Relaxed structures from a DFT study of Si on Ga's site at the perfect basal screw dislocation in GaN (P63mc)

They can include metastable forms and reference structures, such as a clean host or a free molecule. Learned potentials proposed many of the starting structures, and made any amorphous part.

The defect in the dipole's cell (Ga287N288Si), relaxed in r2SCAN:
576
Lattice="16.6421 -15.5336 1.5917 16.5744 15.5336 -1.592 0 0 12.7345" pbc="T T T"
N 23.268 7.44 -0.685
Ga 10.366 8.082 -0.626
N 12.209 7.45 -0.474
Ga 21.432 8.085 -0.517
N 21.433 10.035 -0.497
Ga 12.211 10.668 -0.488
N 21.43 4.873 -0.4
Ga 12.22 5.499 -0.416
N 17.741 7.457 -0.407
Ga 15.898 8.093 -0.399
N 15.902 10.041 -0.402
Ga 17.74 10.679 -0.397
Ga 21.421 2.931 -0.261
N 15.908 4.864 -0.312
Ga 17.737 5.511 -0.317
N 17.735 12.628 -0.323
Ga 15.896 13.266 -0.299
N 12.208 2.262 -0.182
N 17.751 2.279 -0.152
Ga 15.902 2.916 -0.15
N 15.935 -0.314 0.135
Ga 17.76 0.33 0.114
N 21.446 -0.309 0.199
Ga 12.24 0.317 0.181
N 3.86 2.275 0.208
Ga 29.737 2.912 0.187
N 17.77 -2.897 0.323
Ga 15.929 -2.267 0.299
Ga 23.262 0.343 0.303
N 25.997 2.247 0.344
N 12.245 -2.918 0.389
Ga 21.462 -2.272 0.419
N 10.43 -0.325 0.376
Ga 10.411 -2.269 0.532
N 23.297 -2.892 0.631
Ga 7.611 2.903 0.562
N 7.614 4.854 0.612
Ga 26.053 5.492 0.628
N 10.402 -5.5 0.652
Ga 23.309 -4.851 0.657
N 27.014 -5.499 0.939
Ga 6.699 -4.852 0.937
Ga 24.203 8.088 0.885
N 6.689 -2.898 0.963
Ga 24.224 2.903 1.035
N 24.221 4.852 0.984
Ga 9.445 5.489 0.966
N 9.432 7.443 0.952
Ga 27.022 -2.271 1.059
N 20.501 7.458 1.091
Ga 13.136 8.086 1.125
N 13.14 10.034 1.109
Ga 20.505 10.678 1.113
N 28.855 -2.918 1.202
Ga 4.855 -2.271 1.175
N 27.037 -0.325 1.21
N 9.396 2.248 1.245
N 13.151 4.859 1.2
Ga 20.499 5.514 1.195
N 14.978 7.452 1.193
Ga 18.661 8.096 1.179
N 18.664 10.044 1.187
Ga 14.977 10.675 1.192
Ga 6.644 0.351 1.317
N 18.665 4.873 1.277
Ga 14.983 5.503 1.267
N 14.976 12.624 1.278
Ga 18.659 13.267 1.277
N 4.837 -0.321 1.39
Ga 28.85 0.316 1.408
N 20.473 2.276 1.362
Ga 13.141 2.911 1.398
Ga 18.649 2.926 1.433
N 32.535 -0.318 1.453
Ga 1.148 0.329 1.48
N 14.981 2.271 1.459
N 14.996 -13.263 1.72
N 18.688 -0.313 1.729
Ga 15.002 0.321 1.71
Ga 20.51 0.337 1.746
Ga 18.679 -12.612 1.751
N 13.179 -0.322 1.786
N 28.812 2.261 1.772
Ga 4.795 2.926 1.84
N 18.697 -10.661 1.911
Ga 15.015 -10.031 1.918
N 15.009 -2.908 1.906
Ga 18.692 -2.267 1.909
Ga 26.99 2.908 1.934
N 13.178 -10.675 1.983
Ga 20.535 -10.021 1.999
N 15.007 -8.08 1.991
Ga 18.695 -7.438 2.008
N 18.698 -5.486 1.998
Ga 15.008 -4.858 1.993
N 20.53 -2.898 2.012
Ga 13.17 -2.272 1.954
N 24.293 -0.315 2.027
Ga 9.445 0.319 1.96
N 6.59 2.242 2.025
N 20.534 -8.071 2.096
Ga 13.167 -7.447 2.059
N 13.171 -5.498 2.074
Ga 20.538 -4.855 2.073
N 9.463 -8.091 2.233
N 9.463 -2.907 2.165
Ga 24.25 -2.262 2.234
N 26.997 4.851 2.177
Ga 6.664 5.489 2.194
Ga 24.237 -7.45 2.302
N 24.243 -5.493 2.27
Ga 9.472 -4.856 2.257
N 7.633 -5.494 2.508
Ga 26.082 -4.859 2.518
Ga 7.64 -2.257 2.545
N 23.268 7.442 2.498
N 26.072 -2.908 2.609
N 10.392 4.85 2.598
Ga 23.273 5.492 2.584
Ga 10.367 8.081 2.557
N 12.21 7.449 2.71
Ga 21.433 8.093 2.669
N 21.435 10.043 2.689
Ga 12.212 10.667 2.696
N 3.922 -2.905 2.766
Ga 29.78 -2.273 2.821
N 7.688 -0.314 2.756
Ga 26.057 0.317 2.809
N 23.195 2.236 2.752
Ga 10.382 2.906 2.834
N 21.43 4.873 2.783
Ga 12.222 5.498 2.768
N 17.74 7.458 2.778
Ga 15.898 8.092 2.786
N 15.901 10.041 2.782
Ga 17.739 10.681 2.788
Ga 21.405 2.924 2.933
N 15.908 4.864 2.873
Ga 17.74 5.511 2.864
N 17.735 12.63 2.862
Ga 15.896 13.266 2.886
N 2.076 -0.317 3.046
N 29.784 -0.324 2.985
Ga 3.901 0.339 3.031
N 12.213 2.263 3.001
N 17.734 2.275 3.049
Ga 15.897 2.916 3.039
Ga 31.609 0.322 3.064
N 17.755 -13.259 3.32
Ga 15.924 -12.618 3.327
N 15.93 -0.317 3.32
Ga 17.756 0.326 3.296
N 21.445 -0.316 3.389
Ga 12.242 0.317 3.364
N 3.859 2.275 3.391
Ga 29.746 2.912 3.373
N 15.937 -10.668 3.496
Ga 17.774 -10.025 3.508
N 17.769 -2.902 3.508
Ga 15.929 -2.268 3.483
Ga 23.256 0.345 3.473
N 26.003 2.248 3.525
N 21.464 -10.656 3.592
Ga 12.255 -10.033 3.599
N 17.771 -8.074 3.593
Ga 15.931 -7.442 3.583
N 15.933 -5.491 3.586
Ga 17.772 -4.854 3.582
N 12.246 -2.917 3.573
Ga 21.463 -2.272 3.603
N 10.432 -0.324 3.56
N 12.24 -8.083 3.658
Ga 21.466 -7.442 3.702
N 21.469 -5.487 3.681
Ga 12.244 -4.864 3.671
Ga 10.412 -2.268 3.715
Ga 7.611 2.903 3.745
Ga 10.401 -7.448 3.81
N 10.403 -5.498 3.836
Ga 23.309 -4.85 3.84
N 23.298 -2.893 3.815
N 7.614 4.854 3.795
Ga 26.056 5.494 3.808
N 23.303 -8.089 3.873
N 27.014 -5.5 4.124
Ga 6.7 -4.847 4.122
N 6.69 -2.894 4.148
Ga 9.445 5.49 4.149
N 9.432 7.444 4.135
Ga 24.204 8.088 4.065
Ga 27.023 -2.272 4.241
Ga 24.23 2.905 4.194
N 24.223 4.852 4.165
N 20.502 7.457 4.278
Ga 13.136 8.086 4.309
N 13.139 10.034 4.294
Ga 20.505 10.679 4.299
N 28.855 -2.919 4.386
Ga 4.854 -2.271 4.359
N 27.037 -0.326 4.393
N 9.396 2.248 4.427
N 13.152 4.858 4.385
Ga 20.5 5.513 4.373
N 14.978 7.452 4.379
Ga 18.662 8.096 4.363
N 18.665 10.044 4.371
Ga 14.976 10.675 4.376
Ga 6.644 0.35 4.501
N 18.667 4.871 4.462
Ga 14.984 5.502 4.451
N 14.974 12.624 4.462
Ga 18.659 13.267 4.462
N 4.837 -0.32 4.574
N 32.535 -0.318 4.639
Ga 28.85 0.316 4.592
N 14.982 2.271 4.65
N 20.473 2.276 4.592
Ga 13.142 2.911 4.585
Ga 18.649 2.924 4.62
Ga 1.148 0.328 4.664
N 15.002 -13.264 4.905
Ga 18.678 -12.612 4.934
N 18.686 -0.316 4.913
Ga 15.001 0.321 4.895
Ga 20.508 0.334 4.931
N 13.179 -0.322 4.971
N 28.814 2.261 4.956
Ga 4.795 2.926 5.023
N 18.697 -10.661 5.095
Ga 15.017 -10.03 5.102
N 15.009 -2.908 5.091
Ga 13.17 -2.272 5.138
Ga 18.691 -2.269 5.091
Ga 9.445 0.319 5.143
Ga 26.994 2.91 5.114
N 13.181 -10.674 5.167
Ga 20.535 -10.021 5.182
N 15.008 -8.08 5.175
Ga 13.169 -7.446 5.243
Ga 18.695 -7.438 5.192
N 18.698 -5.485 5.183
Ga 15.008 -4.858 5.176
N 20.531 -2.897 5.197
N 24.29 -0.313 5.214
N 6.59 2.242 5.208
N 20.534 -8.071 5.279
N 13.171 -5.498 5.258
Ga 20.539 -4.854 5.257
N 9.463 -2.907 5.349
N 9.464 -8.09 5.416
Ga 9.472 -4.855 5.441
Ga 24.25 -2.259 5.416
N 26.998 4.852 5.36
Ga 6.664 5.489 5.377
Ga 24.236 -7.448 5.486
N 24.242 -5.49 5.455
N 7.633 -5.494 5.692
Ga 26.082 -4.858 5.702
Ga 7.64 -2.257 5.729
N 23.268 7.442 5.68
Ga 10.366 8.083 5.741
N 26.071 -2.907 5.792
N 10.391 4.851 5.781
Ga 23.276 5.497 5.76
N 7.687 -0.314 5.94
N 23.196 2.233 5.943
N 12.208 7.45 5.893
Ga 21.432 8.086 5.856
N 21.434 10.036 5.876
Ga 12.21 10.668 5.88
N 3.922 -2.904 5.951
Ga 29.778 -2.273 6.005
Ga 26.055 0.315 5.988
Ga 10.379 2.906 6.017
N 21.434 4.874 5.971
Ga 12.22 5.5 5.951
Ga 17.741 5.509 6.045
N 17.742 7.455 5.963
Ga 15.899 8.092 5.97
N 15.902 10.04 5.966
Ga 17.74 10.679 5.972
N 17.735 12.628 6.046
Ga 21.422 2.934 6.126
N 15.912 4.862 6.058
Ga 15.896 13.266 6.069
N 2.076 -0.317 6.231
N 29.78 -0.323 6.171
Ga 3.901 0.339 6.215
Ga 31.606 0.321 6.249
N 12.209 2.262 6.184
N 17.752 2.274 6.249
Ga 15.903 2.913 6.228
N 17.756 -13.259 6.505
Ga 15.925 -12.619 6.513
N 15.932 -0.317 6.505
Ga 12.24 0.317 6.547
Ga 17.759 0.323 6.48
N 21.438 -0.302 6.583
N 3.86 2.275 6.575
Ga 29.742 2.911 6.56
N 15.938 -10.669 6.681
Ga 17.774 -10.025 6.692
N 17.769 -2.899 6.693
Ga 15.928 -2.269 6.667
N 10.431 -0.325 6.744
Ga 23.256 0.346 6.661
N 26.006 2.25 6.706
N 21.464 -10.656 6.776
Ga 12.258 -10.032 6.783
N 12.24 -8.083 6.842
N 17.771 -8.074 6.777
Ga 15.931 -7.442 6.767
N 15.934 -5.491 6.77
Ga 17.772 -4.853 6.766
N 12.246 -2.918 6.757
Ga 21.46 -2.268 6.788
Ga 21.467 -7.442 6.885
N 21.471 -5.486 6.864
Ga 12.244 -4.864 6.855
Ga 10.412 -2.269 6.899
Ga 7.611 2.903 6.929
Ga 10.401 -7.448 6.993
N 10.403 -5.499 7.02
Ga 23.31 -4.845 7.025
N 23.298 -2.883 7.001
N 7.614 4.854 6.979
Ga 26.065 5.498 6.992
N 23.303 -8.089 7.056
N 27.012 -5.497 7.308
Ga 6.7 -4.852 7.307
N 6.69 -2.898 7.332
Ga 24.249 2.931 7.339
N 24.224 4.858 7.347
Ga 9.444 5.49 7.332
N 9.432 7.444 7.319
Ga 24.2 8.077 7.254
Ga 27.019 -2.269 7.425
Ga 4.855 -2.271 7.542
N 20.506 7.433 7.471
Ga 13.134 8.087 7.492
Ga 18.663 8.09 7.548
N 13.139 10.036 7.477
Ga 20.505 10.68 7.481
N 28.851 -2.917 7.57
N 27.025 -0.322 7.579
N 9.395 2.248 7.611
N 13.15 4.859 7.567
N 18.669 4.866 7.65
Ga 14.981 5.503 7.633
Ga 20.499 5.491 7.558
N 14.977 7.452 7.561
N 18.668 10.038 7.554
Ga 14.976 10.676 7.559
N 14.974 12.624 7.645
Ga 18.659 13.268 7.645
Ga 6.644 0.351 7.684
N 4.837 -0.321 7.758
N 32.535 -0.318 7.822
Ga 1.148 0.328 7.848
Ga 28.842 0.315 7.777
N 14.974 2.269 7.829
Ga 13.136 2.912 7.766
Ga 18.645 2.926 7.823
N 20.532 2.319 7.887
N 14.999 -13.264 8.091
Ga 18.679 -12.612 8.119
N 18.693 -0.306 8.1
Ga 14.999 0.32 8.078
Ga 20.518 0.318 8.141
N 28.803 2.261 8.143
N 13.177 -0.323 8.155
Ga 4.795 2.926 8.207
N 18.698 -10.661 8.278
Ga 15.016 -10.031 8.287
N 15.009 -2.908 8.274
Ga 13.169 -2.272 8.322
Ga 18.692 -2.267 8.276
Ga 9.445 0.319 8.326
Ga 26.981 2.909 8.306
N 13.18 -10.675 8.352
Ga 20.535 -10.02 8.366
N 15.008 -8.08 8.359
Ga 13.169 -7.446 8.427
Ga 18.694 -7.438 8.376
N 13.171 -5.498 8.442
N 18.696 -5.486 8.367
Ga 15.008 -4.858 8.36
Ga 20.537 -4.858 8.439
N 20.529 -2.902 8.378
N 24.268 -0.278 8.41
N 6.59 2.242 8.392
N 20.534 -8.07 8.462
N 9.462 -2.91 8.533
N 26.995 4.85 8.546
N 9.464 -8.09 8.601
N 24.242 -5.491 8.637
Ga 9.47 -4.859 8.625
Ga 24.243 -2.244 8.604
Ga 6.664 5.489 8.56
Ga 24.237 -7.449 8.669
N 7.631 -5.504 8.879
Ga 26.079 -4.853 8.885
Ga 7.639 -2.256 8.912
N 23.254 7.408 8.867
Ga 10.365 8.084 8.924
N 26.064 -2.897 8.976
N 10.39 4.851 8.965
Ga 23.277 5.458 8.956
Ga 21.432 8.092 9.037
N 3.922 -2.905 9.134
N 7.687 -0.314 9.123
Ga 12.22 5.5 9.135
N 12.208 7.451 9.077
N 17.738 7.456 9.145
N 15.902 10.04 9.149
N 21.435 10.037 9.056
Ga 12.21 10.67 9.063
Ga 29.778 -2.272 9.188
Ga 26.042 0.323 9.178
N 23.028 2.283 9.196
Ga 10.378 2.906 9.201
N 21.423 4.705 9.164
N 15.906 4.864 9.239
Ga 17.733 5.513 9.231
Ga 15.896 8.093 9.153
Ga 17.741 10.677 9.155
N 17.736 12.627 9.229
Si 21.397 2.913 9.295
Ga 15.896 13.265 9.252
N 2.076 -0.317 9.414
N 29.78 -0.323 9.352
Ga 3.901 0.34 9.399
Ga 31.606 0.321 9.431
N 12.208 2.262 9.368
N 17.724 2.273 9.417
Ga 15.886 2.916 9.408
N 17.756 -13.259 9.688
Ga 15.925 -12.619 9.697
N 15.93 -0.318 9.688
Ga 12.239 0.317 9.731
Ga 17.752 0.326 9.664
Ga 29.74 2.912 9.742
N 21.441 -0.342 9.764
N 3.86 2.275 9.759
N 15.938 -10.669 9.865
Ga 17.774 -10.025 9.876
N 12.245 -2.918 9.94
N 17.77 -2.895 9.878
Ga 15.927 -2.269 9.851
N 10.43 -0.326 9.927
Ga 23.235 0.339 9.874
N 25.944 2.253 9.881
N 21.464 -10.656 9.959
Ga 12.256 -10.033 9.968
N 12.239 -8.084 10.026
N 17.771 -8.074 9.96
Ga 15.931 -7.441 9.951
N 15.934 -5.49 9.954
N 21.469 -5.487 10.049
Ga 12.243 -4.865 10.039
Ga 17.772 -4.851 9.951
Ga 21.46 -2.293 9.974
Ga 21.466 -7.442 10.069
Ga 10.411 -2.27 10.083
Ga 7.611 2.903 10.113
N 23.303 -8.089 10.24
Ga 10.4 -7.449 10.179
N 10.403 -5.5 10.204
Ga 23.311 -4.852 10.207
N 23.299 -2.893 10.182
N 7.614 4.854 10.163
Ga 26.052 5.491 10.178
Ga 24.198 8.077 10.433
N 27.012 -5.496 10.489
Ga 6.7 -4.848 10.489
N 6.689 -2.897 10.515
N 24.215 4.848 10.536
Ga 9.444 5.49 10.516
N 9.432 7.444 10.502
Ga 27.019 -2.265 10.608
Ga 24.186 2.903 10.6
N 20.508 7.428 10.633
Ga 4.854 -2.27 10.726
N 14.977 7.453 10.745
Ga 13.134 8.087 10.676
Ga 18.665 8.088 10.728
N 13.139 10.036 10.66
N 18.668 10.036 10.737
Ga 14.976 10.676 10.742
Ga 20.505 10.68 10.665
N 28.851 -2.916 10.753
N 27.029 -0.316 10.759
N 9.395 2.248 10.795
N 20.543 2.339 10.799
N 13.149 4.859 10.751
N 18.661 4.872 10.828
Ga 14.98 5.504 10.818
Ga 20.495 5.488 10.753
N 14.974 12.625 10.828
Ga 18.659 13.268 10.828
N 4.837 -0.32 10.941
Ga 6.644 0.351 10.868
N 32.535 -0.319 11.005
Ga 1.148 0.329 11.031
Ga 28.845 0.318 10.958
N 14.973 2.27 11.014
Ga 13.135 2.912 10.951
Ga 18.651 2.932 10.965
N 14.997 -13.264 11.273
Ga 18.679 -12.612 11.302
N 13.177 -0.323 11.338
N 18.699 -0.295 11.279
Ga 14.999 0.321 11.262
Ga 20.522 0.335 11.29
N 28.794 2.264 11.318
Ga 4.795 2.926 11.391
N 13.18 -10.675 11.536
N 18.698 -10.661 11.462
Ga 15.016 -10.03 11.47
Ga 20.535 -10.021 11.55
N 15.008 -8.079 11.543
Ga 15.008 -4.858 11.544
N 15.008 -2.907 11.458
Ga 13.168 -2.272 11.506
Ga 18.695 -2.262 11.46
Ga 9.445 0.319 11.51
Ga 26.967 2.909 11.483
N 20.534 -8.071 11.646
Ga 13.168 -7.447 11.611
Ga 18.694 -7.439 11.559
N 13.171 -5.498 11.625
N 18.697 -5.487 11.55
Ga 20.537 -4.859 11.626
N 20.528 -2.904 11.567
N 24.285 -0.312 11.579
N 6.59 2.242 11.576
N 9.461 -2.909 11.716
N 26.991 4.85 11.727
Ga 6.664 5.489 11.744
N 9.46 -8.093 11.782
N 24.243 -5.492 11.821
Ga 9.47 -4.859 11.808
Ga 24.248 -2.261 11.785
Ga 24.237 -7.449 11.853
N 7.631 -5.503 12.056
Ga 26.081 -4.857 12.069
Ga 7.639 -2.256 12.096
N 10.391 4.851 12.149
Ga 23.275 5.494 12.142
N 26.071 -2.904 12.16
N 3.922 -2.905 12.317
N 7.687 -0.314 12.307
N 23.199 2.235 12.312
Ga 29.778 -2.271 12.371
Ga 26.055 0.32 12.364
Ga 10.379 2.906 12.385
N 29.781 -0.322 12.534
N 2.077 -0.317 12.597
Ga 3.901 0.34 12.582
Ga 31.607 0.322 12.614
N 17.755 -13.259 12.871
Ga 15.924 -12.618 12.879
N 15.938 -10.668 13.048
N 21.464 -10.656 13.143
Ga 17.774 -10.025 13.06
N 17.771 -8.074 13.144
Ga 15.931 -7.442 13.134
N 15.934 -5.49 13.137
Ga 17.772 -4.852 13.133
Ga 12.252 -10.034 13.15
N 12.237 -8.084 13.209
N 21.47 -5.489 13.233
Ga 12.243 -4.865 13.222
Ga 21.466 -7.444 13.253
N 23.303 -8.09 13.424
Ga 10.398 -7.45 13.361
